Relaxed point defects in Cs2Sn2ICl5 (Amm2)

Each is one defect in a periodic cell, named by the atoms that it adds and removes. Nearby atoms may have rearranged, and its site needn't be the most stable one. Unless it was free, the lattice is the bulk crystal's, which may come from another functional.

As in place of one Cl atom (AsCl24Cs10I5Sn10, charge +1, atomic moments summing to 0.6 μB), relaxed in r2SCAN+rVV10:
50
Lattice="0 11.7347 0 5.5489 0 11.1325 11.0978 5.8673 -5.5662" pbc="T T T"
Cl 8.474 5.76 -3.237
Sn 8.401 8.555 -3.202
Cl 11.032 8.782 -3.163
Sn 8.345 14.726 -3.091
I 8.018 11.628 -3.01
Cl 11 14.73 -3.016
Cl 8.397 8.417 -0.679
Cl 8.219 14.774 -0.473
Cs 10.75 5.503 -0.391
Cs 5.536 5.853 -0.378
Cl 2.886 8.339 -0.414
Cl 2.823 3.217 -0.263
Cs 10.713 11.566 -0.3
Cs 5.518 12.311 0.048
Cs 0.332 0.106 0.181
As 13.711 7.556 0.174
Cl 13.629 11.581 1.764
Sn 13.855 9.182 2.164
Cl 10.948 14.582 2.318
Cl 8.327 11.811 2.416
Sn 8.363 9.027 2.462
Cl 5.552 9.199 2.467
Cl 11.121 9.194 2.461
Cl 2.852 12.06 2.525
Sn 13.965 14.631 2.544
I 8.299 5.948 2.646
Sn 2.899 9.043 2.61
Sn 8.372 14.588 2.612
Cl 5.376 2.871 2.874
I 2.844 6.034 2.926
I 14.216 5.79 3.136
Sn 2.858 2.829 3.336
Cl 13.776 9.289 4.58
Cl 8.346 9.108 5.017
Cs 10.999 11.737 5.046
Cl 3.007 9.47 5.135
Cl 13.67 14.118 5.053
Cl 8.595 2.718 5.188
Cs 5.883 11.736 5.232
Cs 11.084 5.549 5.51
Cs 5.742 6.242 5.54
Cl 5.247 3.589 7.976
Cl 8.349 5.78 7.995
Cl 11.044 8.247 8.019
Cl 10.914 3.18 8.23
Sn 8.449 8.545 8.163
Sn 8.33 3.063 8.3
Cl 5.441 8.393 8.325
I 8.486 11.652 8.347
Cs 5.675 5.85 10.954

As in place of one Cl atom (AsCl24Cs10I5Sn10, charge +3, atomic moments summing to 0.5 μB), relaxed in r2SCAN+rVV10:
50
Lattice="0 11.7347 0 5.5489 0 11.1325 11.0978 5.8673 -5.5662" pbc="T T T"
Cl 8.262 5.938 -3.556
Sn 8.58 8.397 -3.052
As 11.081 9.858 -3.047
Sn 8.406 14.913 -2.96
I 9.066 11.798 -2.917
Cl 10.965 15.39 -2.819
Cl 8.48 8.11 -0.588
Cl 2.607 8.342 -0.469
Cl 8.228 15.049 -0.428
Cl 2.818 3.292 -0.275
Cs 5.462 5.889 -0.303
Cs 5.748 12.045 -0.048
Cs 11.086 5.66 0.081
Cs 11.067 11.691 0.472
Cl 2.814 11.836 2.089
Cl 13.983 11.72 2.348
Cl 5.374 9.045 2.416
Sn 2.572 2.621 2.524
Cl 5.016 2.957 2.576
Sn 13.945 8.866 2.641
Sn 8.327 8.962 2.609
Sn 2.791 9.087 2.583
Cl 8.26 11.774 2.557
Sn 13.912 14.466 2.577
Sn 8.322 14.517 2.695
Cl 10.956 14.467 2.677
I 2.05 5.899 2.752
I 8.182 5.878 2.758
Cl 10.991 8.957 2.789
I 13.827 5.82 2.861
Cl 2.531 2.43 5.045
Cl 8.227 9.11 5.136
Cl 2.862 9.323 5.106
Cl 14.12 14.204 5.101
Cl 8.224 2.649 5.233
Cl 14.065 9.128 5.221
Cs 11.143 11.709 5.265
Cs 5.622 11.712 5.373
Cs 5.488 5.546 5.46
Cs 10.927 6.193 5.457
Cl 8.269 5.852 7.828
Cl 5.695 8.672 7.926
Cl 5.475 2.955 7.996
Cl 11.734 8.877 7.986
Cl 11.066 3.271 8.071
Sn 8.316 8.599 8.105
Sn 8.421 3.061 8.203
I 8.563 11.705 8.345
Cs 5.617 5.84 10.247
Cs 5.641 11.191 10.813

Te in place of one I atom (Cl25Cs10I4Sn10Te, charge -1), relaxed in r2SCAN+rVV10:
50
Lattice="0 11.7347 0 5.5489 0 11.1325 11.0978 5.8673 -5.5662" pbc="T T T"
Cl 8.301 5.866 -3.293
Cl 11.108 8.425 -2.963
Sn 8.336 8.611 -2.995
Sn 8.336 14.857 -2.992
Cl 11.102 15.028 -3.001
I 8.413 11.728 -2.665
Cl 2.755 3.52 -0.505
Cl 2.762 8.239 -0.508
Cs 5.567 5.87 -0.396
Cl 8.311 8.277 -0.394
Cl 8.331 15.211 -0.402
Cs 11.154 5.878 -0.23
Cs 5.595 11.71 0.033
Cs 11.295 11.729 0.083
Cl 8.434 11.731 2.122
Cl 2.749 11.744 2.235
Sn 2.768 2.752 2.497
Sn 2.766 8.993 2.499
Cl 11.065 9.023 2.545
Cl 13.86 11.745 2.458
Cl 5.53 2.519 2.585
Sn 13.872 8.745 2.578
Sn 8.324 8.985 2.563
Cl 5.533 9.194 2.581
Cl 11.064 14.435 2.56
Sn 8.321 14.481 2.556
Sn 13.87 14.718 2.57
I 2.787 5.87 2.732
Te 13.87 5.868 2.741
I 8.177 5.873 2.976
Cl 2.778 2.616 5.075
Cl 2.754 9.159 5.068
Cl 8.36 9.442 5.11
Cs 11.232 11.733 5.058
Cl 8.35 14.043 5.111
Cl 13.888 9.14 5.197
Cl 13.881 14.348 5.192
Cs 5.485 11.737 5.359
Cs 11.187 5.85 5.487
Cs 16.533 5.87 5.52
Cs 5.339 5.843 5.673
Cl 8.287 5.883 7.68
Sn 8.33 3.118 8.075
Cl 5.59 3.189 8.095
Cl 11.122 3.277 8.142
Cl 5.59 8.545 8.08
Cl 11.127 8.455 8.138
Sn 8.33 8.627 8.065
I 8.371 11.739 8.502
Cs 5.425 5.879 10.614

Te in place of one I atom (Cl25Cs10I4Sn10Te, charge +1), loosely relaxed in r2SCAN+rVV10:
50
Lattice="0 11.7347 0 5.5489 0 11.1325 11.0978 5.8673 -5.5662" pbc="T T T"
Cl 8.327 5.861 -3.29
Cl 11.145 8.492 -2.972
Sn 8.31 8.615 -2.983
Sn 8.323 14.859 -2.993
Cl 11.115 14.996 -2.955
I 8.361 11.73 -2.742
Cl 8.21 8.35 -0.456
Cl 8.286 15.142 -0.461
Cl 2.762 3.07 -0.359
Cs 5.538 5.845 -0.415
Cl 2.826 8.561 -0.395
Cs 10.995 5.899 -0.347
Cs 11.294 11.742 -0.04
Cs 5.521 11.737 0.055
Cl 8.384 11.725 2.301
I 2.75 5.865 2.446
Te 13.915 6.023 2.38
Cl 13.897 11.435 2.395
Cl 11.262 9.094 2.501
Cl 11.318 14.283 2.491
Cl 5.665 2.642 2.559
Sn 13.884 8.891 2.636
Sn 8.329 8.99 2.596
Cl 5.631 9.133 2.647
Cl 2.799 11.751 2.61
Sn 8.362 14.492 2.59
Sn 13.887 14.981 2.648
Sn 2.773 2.787 2.667
Sn 2.763 8.958 2.656
I 8.23 5.865 2.821
Cl 8.423 2.518 5.143
Cl 13.871 9.136 5.135
Cl 8.425 9.237 5.135
Cl 13.892 14.358 5.102
Cs 11.158 11.714 5.161
Cs 5.691 11.762 5.192
Cl 2.798 3.054 5.296
Cl 2.819 8.647 5.259
Cs 5.387 5.865 5.531
Cs 11.133 5.858 5.491
Cl 8.311 5.851 8.01
Cl 11.038 8.456 8.038
Cl 5.456 3.231 8.1
Cl 11.049 3.232 8.134
Cl 5.386 8.404 8.076
Sn 8.328 3.075 8.177
Sn 8.317 8.607 8.165
I 8.432 11.706 8.265
Cs 5.499 5.854 10.693
Cs 5.578 0.065 11.077

Te in place of one I atom (Cl25Cs10I4Sn10Te, atomic moments summing to 0.8 μB), relaxed in r2SCAN+rVV10:
50
Lattice="0 11.7347 0 5.5489 0 11.1325 11.0978 5.8673 -5.5662" pbc="T T T"
Cl 8.343 5.869 -3.302
Cl 11.139 8.473 -2.951
Sn 8.315 8.622 -2.988
Sn 8.333 14.86 -2.99
Cl 11.123 15.022 -2.96
I 8.354 11.74 -2.686
Cl 2.777 3.088 -0.411
Cs 5.545 5.854 -0.441
Cl 8.228 8.311 -0.431
Cl 2.832 8.568 -0.434
Cl 8.3 15.186 -0.429
Cs 11.053 5.899 -0.31
Cs 11.331 11.752 -0.002
Cs 5.488 11.736 0.069
Cl 8.379 11.733 2.256
I 2.742 5.868 2.437
Te 13.909 5.868 2.498
Cl 11.166 9.092 2.516
Cl 13.891 11.564 2.465
Cl 11.178 14.354 2.531
Cl 5.602 2.623 2.592
Sn 2.776 2.78 2.61
Sn 13.88 8.846 2.612
Sn 2.772 8.961 2.606
Sn 8.339 8.989 2.568
Cl 5.587 9.144 2.642
Cl 2.793 11.742 2.641
Sn 8.359 14.497 2.563
Sn 13.884 14.798 2.625
I 8.223 5.872 2.865
Cl 8.407 2.488 5.127
Cl 8.408 9.273 5.117
Cs 11.185 11.724 5.124
Cl 2.804 3.016 5.213
Cl 2.794 8.692 5.194
Cl 13.88 9.124 5.172
Cs 5.629 11.762 5.232
Cl 13.882 14.37 5.174
Cs 11.189 5.839 5.465
Cs 5.345 5.866 5.566
Cl 8.322 5.851 8.003
Cl 11.116 8.444 8.049
Sn 8.332 3.082 8.13
Cl 5.545 3.228 8.116
Cl 11.109 3.252 8.121
Cl 5.538 8.464 8.114
Sn 8.32 8.614 8.118
I 8.411 11.707 8.262
Cs 5.459 5.865 10.664
Cs 5.54 0.077 11.051
